Relaxed structures: Pnma Ru2Si(010) on I-42d CaGeN2(100)

1 cell of Ru2Si(010) on 1 of CaGeN2(100), with [100] along [010]; the film is strained by +3.3% and −4.3% in the plane and +1.2% along its normal. The learned potential PET-MAD placed the film on the substrate, for up to three pairs of terminations. DFT then relaxed up to 6 Å on each side of the interface, with the rest of the substrate held and the rest of the film rigid, and the same atoms of each slab alone.

The interface (14 Ca, 14 Ge, 28 N, 24 Ru and 12 Si atoms), relaxed in r2SCAN+rVV10:
92
Lattice="5.4352 0 0 0 7.0669 0 0 0 44.8" pbc="T T F"
N 1.869 6.686 7.109
N 2.942 0.117 7.346
Ca 5.25 0.204 8.394
Ge 2.548 1.911 8.546
Ge 0.013 3.68 8.509
Ca 2.712 4.976 8.571
N 4.144 2.555 9.318
N 1.76 0.924 9.907
N 0.962 4.194 10.066
N 4.093 6.134 10.256
Ca 0.062 1.825 11.227
Ge 2.738 7.062 11.21
Ca 2.798 3.397 11.339
Ge 0.029 5.295 11.261
N 1.376 6.212 12.161
N 3.657 0.936 12.551
N 4.518 4.46 12.631
N 1.359 2.65 13.037
Ca 0 0 13.965
Ge 2.718 1.767 13.965
Ge 0 3.533 13.965
Ca 2.718 5.3 13.965
N 4.076 2.65 14.894
N 1.789 0.883 15.324
N 0.928 4.417 15.324
N 4.076 6.184 15.754
Ge 2.718 0 16.683
Ca 0 1.767 16.683
Ca 2.718 3.533 16.683
Ge 0 5.3 16.683
N 1.359 6.184 17.611
N 3.646 0.883 18.041
N 4.507 4.417 18.041
N 1.359 2.65 18.472
Ca 0 0 19.4
Ge 2.718 1.767 19.4
Ge 0 3.533 19.4
Ca 2.718 5.3 19.4
N 4.076 2.65 20.329
N 0.967 4.369 20.748
N 1.821 0.839 20.77
N 4.15 6.163 21.207
Ca 0.016 1.912 22.058
Ge 0.084 5.274 22.11
Ge 2.796 7.058 22.13
Ca 2.756 3.593 22.161
N 1.54 6.013 23.052
N 4.652 4.229 23.4
N 3.78 0.881 23.478
N 1.416 2.439 23.912
Ca 0.353 0.299 24.664
Ge 0.339 3.667 24.791
Ge 2.912 1.81 24.877
Ca 3.081 5.411 24.937
N 2.275 0.33 26.165
N 4.965 6.064 26.301
Ru 0.267 4.337 27.027
Ru 2.627 2.059 27.334
Ru 0.798 7.055 27.52
Si 5.095 2.139 27.648
Ru 3.56 6.552 27.578
Si 2.456 4.442 27.773
Ru 1.103 3.081 29.486
Ru 3.858 3.639 29.503
Si 2.243 0.998 29.604
Si 5.025 5.706 29.604
Ru 4.659 0.994 29.661
Ru 1.955 5.704 29.701
Ru 2.929 2.116 31.595
Si 5.344 2.254 31.597
Si 2.655 4.458 31.613
Ru 0.23 4.589 31.612
Ru 1.021 0.138 31.681
Ru 3.754 6.579 31.685
Si 2.239 0.907 33.646
Ru 4.627 1.106 33.642
Ru 1.909 5.611 33.641
Si 4.954 5.812 33.645
Ru 1.133 3.026 33.664
Ru 3.849 3.692 33.665
Ru 1.021 0.119 35.646
Ru 3.736 6.6 35.642
Ru 2.925 2.106 35.67
Si 5.319 2.206 35.693
Si 2.601 4.511 35.691
Ru 0.205 4.614 35.668
Ru 1.138 3.098 37.562
Ru 3.86 3.623 37.562
Si 2.251 1.023 37.698
Ru 4.713 1.013 37.697
Ru 1.999 5.702 37.696
Si 4.976 5.695 37.698

The slab of I-42d CaGeN2(100) alone (14 Ca, 14 Ge and 28 N atoms), relaxed in r2SCAN+rVV10:
56
Lattice="5.4352 0 0 0 7.0669 0 0 0 32" pbc="T T F"
N 1.869 6.686 6.513
N 2.942 0.117 6.751
Ca 5.25 0.204 7.798
Ge 0.013 3.68 7.914
Ge 2.548 1.911 7.95
Ca 2.712 4.976 7.975
N 4.144 2.555 8.722
N 1.76 0.924 9.311
N 0.962 4.194 9.47
N 4.093 6.134 9.66
Ca 0.062 1.825 10.632
Ge 2.738 7.062 10.614
Ca 2.798 3.397 10.744
Ge 0.029 5.295 10.665
N 1.376 6.212 11.566
N 3.657 0.936 11.955
N 4.518 4.46 12.035
N 1.359 2.65 12.441
Ca 0 0 13.369
Ge 2.718 1.767 13.369
Ge 0 3.533 13.369
Ca 2.718 5.3 13.369
N 4.076 2.65 14.298
N 1.789 0.883 14.728
N 0.928 4.417 14.728
N 4.076 6.184 15.158
Ge 2.718 0 16.087
Ca 0 1.767 16.087
Ca 2.718 3.533 16.087
Ge 0 5.3 16.087
N 1.359 6.184 17.015
N 3.646 0.883 17.446
N 4.507 4.417 17.446
N 1.359 2.65 17.876
Ca 0 0 18.805
Ge 2.718 1.767 18.805
Ge 0 3.533 18.805
Ca 2.718 5.3 18.805
N 4.076 2.65 19.733
N 0.904 4.549 20.06
N 1.737 0.993 20.242
N 4.062 6.336 20.612
Ge 5.371 5.31 21.439
Ca 2.535 3.362 21.48
Ge 2.616 7.035 21.543
Ca 5.246 1.677 21.64
N 4.435 4.072 22.471
N 1.291 6.093 22.464
N 3.475 0.957 22.94
N 1.321 2.85 23.618
Ge 5.293 3.879 24.026
Ge 2.245 1.386 24.197
Ca 2.527 5.275 24.425
N 4.827 4.914 25.328
Ca 5.096 0.048 25.354
N 1.997 0.278 25.512

The strained slab of Pnma Ru2Si(010) alone (24 Ru and 12 Si atoms), relaxed in r2SCAN+rVV10:
36
Lattice="5.4352 0 0 0 7.0669 0 0 0 24" pbc="T T F"
Si 5.375 2.166 6.936
Si 2.657 4.591 6.936
Ru 2.868 2.198 6.964
Ru 0.149 4.559 6.964
Ru 1.052 0.094 7.066
Ru 3.77 6.664 7.066
Si 2.282 0.972 8.958
Ru 4.672 1.119 8.973
Ru 1.133 3.077 9.004
Ru 3.85 3.681 9.004
Ru 1.954 5.639 8.973
Si 4.999 5.786 8.958
Ru 1.025 0.165 10.982
Ru 2.955 2.099 10.996
Si 5.362 2.303 10.996
Si 2.644 4.454 10.996
Ru 0.236 4.659 10.996
Ru 3.742 6.593 10.981
Si 2.26 0.927 13.005
Ru 4.649 1.126 13.001
Ru 1.155 3.046 13.023
Ru 3.871 3.712 13.024
Ru 1.93 5.631 13
Si 4.976 5.832 13.003
Ru 1.042 0.139 15.004
Ru 2.947 2.126 15.029
Si 2.622 4.531 15.049
Ru 0.227 4.634 15.026
Ru 3.758 6.62 15.001
Si 5.34 2.226 15.051
Ru 1.16 3.118 16.921
Ru 3.881 3.643 16.921
Si 2.273 1.043 17.057
Ru 4.734 1.033 17.055
Ru 2.02 5.722 17.055
Si 4.998 5.715 17.057

The interface (14 Ca, 14 Ge, 28 N, 24 Ru and 12 Si atoms), relaxed in r2SCAN+rVV10:
92
Lattice="5.4352 0 0 0 7.0669 0 0 0 43.2" pbc="T T F"
N 3.27 0.065 6.597
N 1.674 2.83 6.616
Ca 2.936 5.045 7.333
Ca 5.422 0.143 7.399
Ge 2.791 1.562 7.433
Ge 0.416 3.284 7.773
N 4.254 2.614 8.256
N 0.994 4.641 8.816
N 1.845 1.238 9.051
N 4.075 6.224 9.301
Ge 2.692 0.031 10.22
Ca 2.703 3.447 10.163
Ge 5.404 5.347 10.243
Ca 5.397 1.644 10.339
N 1.315 6.245 11.156
N 4.502 4.351 11.543
N 3.622 0.808 11.65
N 1.359 2.65 12.023
Ca 0 0 12.952
Ge 2.718 1.767 12.952
Ge 0 3.533 12.952
Ca 2.718 5.3 12.952
N 4.076 2.65 13.88
N 1.789 0.883 14.311
N 0.928 4.417 14.311
N 4.076 6.184 14.741
Ge 2.718 0 15.669
Ca 0 1.767 15.669
Ca 2.718 3.533 15.669
Ge 0 5.3 15.669
N 1.359 6.184 16.598
N 3.646 0.883 17.028
N 4.507 4.417 17.028
N 1.359 2.65 17.459
Ca 0 0 18.387
Ge 2.718 1.767 18.387
Ge 0 3.533 18.387
Ca 2.718 5.3 18.387
N 4.076 2.65 19.316
N 1.809 0.804 19.683
N 0.955 4.331 19.811
N 4.082 6.032 20.174
Ge 2.789 7.066 21.036
Ca 0.164 1.964 21.081
Ca 2.883 3.656 21.104
Ge 0.071 5.318 21.158
N 1.427 6.25 22.034
N 3.763 1.004 22.231
N 4.619 4.473 22.586
N 1.548 2.819 22.952
Ge 2.873 1.746 23.664
Ca 0.06 0.213 23.84
Ca 2.674 5.252 23.806
Ge 0.159 3.618 23.994
N 4.373 2.335 24.562
N 2.209 0.465 24.888
Ru 0.751 4.3 26.372
Ru 3.326 6.686 26.413
Ru 1.473 1.528 26.496
Ru 4.237 2.222 26.567
Si 3.129 4.308 26.66
Si 0.253 6.55 26.701
Si 0.06 3.101 28.449
Si 2.747 0.832 28.461
Ru 5.141 0.728 28.613
Ru 2.428 3.174 28.579
Ru 4.376 5.193 28.56
Ru 1.652 5.776 28.565
Ru 3.443 6.774 30.549
Ru 1.53 1.62 30.58
Ru 4.251 2.3 30.581
Ru 0.723 4.209 30.557
Si 3.119 4.416 30.561
Si 0.42 6.56 30.581
Ru 5.128 0.676 32.577
Si 2.738 0.876 32.581
Si 0.023 3.038 32.582
Ru 2.411 3.237 32.578
Ru 4.353 5.157 32.6
Ru 1.633 5.823 32.601
Ru 1.52 1.664 34.578
Ru 4.24 2.25 34.582
Ru 0.709 4.237 34.606
Si 3.103 4.338 34.629
Si 0.385 6.642 34.627
Ru 3.424 6.745 34.604
Ru 4.358 5.229 36.498
Ru 1.644 5.754 36.498
Si 2.76 0.759 36.634
Ru 5.218 0.766 36.632
Ru 2.497 3.144 36.633
Si 0.035 3.154 36.634

The slab of I-42d CaGeN2(100) alone (14 Ca, 14 Ge and 28 N atoms), relaxed in r2SCAN+rVV10:
56
Lattice="5.4352 0 0 0 7.0669 0 0 0 32" pbc="T T F"
N 3.27 0.065 6.914
N 1.674 2.83 6.933
Ca 2.936 5.045 7.65
Ca 5.422 0.143 7.716
Ge 2.791 1.562 7.75
Ge 0.416 3.284 8.09
N 4.254 2.614 8.573
N 0.994 4.641 9.133
N 1.845 1.238 9.368
N 4.075 6.224 9.618
Ge 2.692 0.031 10.537
Ca 2.703 3.447 10.48
Ge 5.404 5.347 10.56
Ca 5.397 1.644 10.656
N 1.315 6.245 11.473
N 4.502 4.351 11.86
N 3.622 0.808 11.967
N 1.359 2.65 12.34
Ca 0 0 13.269
Ge 2.718 1.767 13.269
Ge 0 3.533 13.269
Ca 2.718 5.3 13.269
N 4.076 2.65 14.197
N 1.789 0.883 14.628
N 0.928 4.417 14.628
N 4.076 6.184 15.058
Ge 2.718 0 15.986
Ca 0 1.767 15.986
Ca 2.718 3.533 15.986
Ge 0 5.3 15.986
N 1.359 6.184 16.915
N 3.646 0.883 17.345
N 4.507 4.417 17.345
N 1.359 2.65 17.776
Ca 0 0 18.704
Ge 2.718 1.767 18.704
Ge 0 3.533 18.704
Ca 2.718 5.3 18.704
N 4.076 2.65 19.633
N 1.789 0.833 19.999
N 0.917 4.381 20.114
N 4.092 6.246 20.5
Ge 2.708 0.042 21.42
Ca 0.025 1.601 21.366
Ge 0.001 5.36 21.427
Ca 2.729 3.425 21.46
N 1.293 6.296 22.353
N 3.545 1.235 22.587
N 4.389 4.594 22.82
N 1.319 2.835 23.455
Ge 5.084 3.343 23.909
Ge 2.645 1.607 24.21
Ca 2.425 5.202 24.195
Ca 5.342 0.399 24.607
N 2.119 0.158 25.1
N 4.054 2.518 25.078
